Relaxed structures: YTi2Al4

Films of YTi2Al4 with (100) faces were cut to different thicknesses. Each has the bulk's composition, and bare surfaces. Indices refer to the conventional cell of the ordered crystal (I4/mmm). The in-plane lattice was held at the bulk's, and all atoms relaxed.

YTi2Al4 (I4/mmm), relaxed in r2SCAN+SOC:
{"group": "I4/mmm", "cell": {"a": 6.869, "c": 5.432}, "sites": [["Al", "8h", 0.1954, 0.1954, 0.5], ["Ti", "4d", 0, 0.5, 0.25], ["Y", "2a", 0, 0, 0]]}

The (100) surface of YTi2Al4 (I4/mmm), 3.4 Å film, relaxed in r2SCAN:
7
Lattice="5.4341 0 0 0 6.8684 0 0 0 15.6837" pbc="T T F"
Al 0 2.137 6.514
Al 0 4.732 6.514
Ti 1.193 0 7.842
Ti 4.241 0 7.842
Y 2.717 3.434 7.842
Al 0 2.137 9.169
Al 0 4.732 9.169

The (100) surface of YTi2Al4 (I4/mmm), 3.4 Å film, relaxed in PBEsol:
7
Lattice="5.3815 0 0 0 6.8392 0 0 0 15.6837" pbc="T T F"
Al 0 2.108 6.512
Al 0 4.731 6.512
Ti 1.195 0 7.842
Ti 4.186 0 7.842
Y 2.691 3.42 7.842
Al 0 2.108 9.171
Al 0 4.731 9.171

The (100) surface of YTi2Al4 (I4/mmm), 6.8 Å film, relaxed in r2SCAN:
14
Lattice="5.4341 0 0 0 6.8684 0 0 0 19.1033" pbc="T T F"
Al 0 2.126 6.558
Al 0 4.742 6.558
Y 2.717 3.434 7.634
Ti 1.307 0 7.801
Ti 4.127 0 7.801
Al 0 2.087 9.243
Al 0 4.782 9.243
Al 2.717 1.348 9.86
Al 2.717 5.521 9.86
Ti 1.41 3.434 11.302
Ti 4.024 3.434 11.302
Y 0 0 11.469
Al 2.717 1.308 12.545
Al 2.717 5.561 12.545

The (100) surface of YTi2Al4 (I4/mmm), 6.8 Å film, relaxed in PBEsol:
14
Lattice="5.3815 0 0 0 6.8392 0 0 0 19.1033" pbc="T T F"
Al 0 2.107 6.562
Al 0 4.733 6.562
Y 2.691 3.42 7.65
Ti 1.301 0 7.811
Ti 4.081 0 7.811
Al 0 2.074 9.248
Al 0 4.765 9.248
Al 2.691 1.346 9.856
Al 2.691 5.494 9.856
Ti 1.39 3.42 11.292
Ti 3.991 3.42 11.292
Y 0 0 11.454
Al 2.691 1.313 12.541
Al 2.691 5.526 12.541

The (100) surface of YTi2Al4 (I4/mmm), 10.3 Å film, relaxed in r2SCAN:
21
Lattice="5.4341 0 0 0 6.8684 0 0 0 22.5229" pbc="T T F"
Al 0 2.121 6.516
Al 0 4.747 6.516
Y 2.717 3.434 7.638
Ti 1.301 0 7.81
Ti 4.133 0 7.81
Al 0 2.096 9.181
Al 0 4.773 9.181
Al 2.717 1.359 9.88
Al 2.717 5.509 9.88
Y 0 0 11.261
Ti 1.33 3.434 11.261
Ti 4.104 3.434 11.261
Al 2.717 1.359 12.643
Al 2.717 5.509 12.643
Al 0 2.096 13.342
Al 0 4.773 13.342
Ti 1.301 0 14.712
Ti 4.133 0 14.712
Y 2.717 3.434 14.885
Al 0 2.121 16.007
Al 0 4.747 16.007

The (100) surface of YTi2Al4 (I4/mmm), 10.3 Å film, relaxed in PBEsol:
21
Lattice="5.3815 0 0 0 6.8392 0 0 0 22.5229" pbc="T T F"
Al 0 2.102 6.528
Al 0 4.737 6.528
Y 2.691 3.42 7.658
Ti 1.29 0 7.826
Ti 4.091 0 7.826
Al 0 2.083 9.195
Al 0 4.756 9.195
Al 2.691 1.356 9.886
Al 2.691 5.483 9.886
Y 0 0 11.261
Ti 1.316 3.42 11.261
Ti 4.066 3.42 11.261
Al 2.691 1.356 12.636
Al 2.691 5.483 12.636
Al 0 2.083 13.328
Al 0 4.756 13.328
Ti 1.29 0 14.697
Ti 4.091 0 14.697
Y 2.691 3.42 14.865
Al 0 2.102 15.994
Al 0 4.737 15.994

The (100) surface of YTi2Al4 (I4/mmm), 10.3 Å film, relaxed in r2SCAN+SOC:
21
Lattice="5.4322 0 0 0 6.8694 0 0 0 22.5229" pbc="T T F"
Al 0 2.121 6.517
Al 0 4.748 6.517
Y 2.716 3.435 7.638
Ti 1.301 0 7.812
Ti 4.131 0 7.812
Al 0 2.097 9.181
Al 0 4.773 9.181
Al 2.716 1.359 9.881
Al 2.716 5.511 9.881
Y 0 0 11.261
Ti 1.33 3.435 11.261
Ti 4.102 3.435 11.261
Al 2.716 1.359 12.642
Al 2.716 5.511 12.642
Al 0 2.097 13.342
Al 0 4.773 13.342
Ti 1.301 0 14.711
Ti 4.131 0 14.711
Y 2.716 3.435 14.885
Al 0 2.121 16.006
Al 0 4.748 16.006
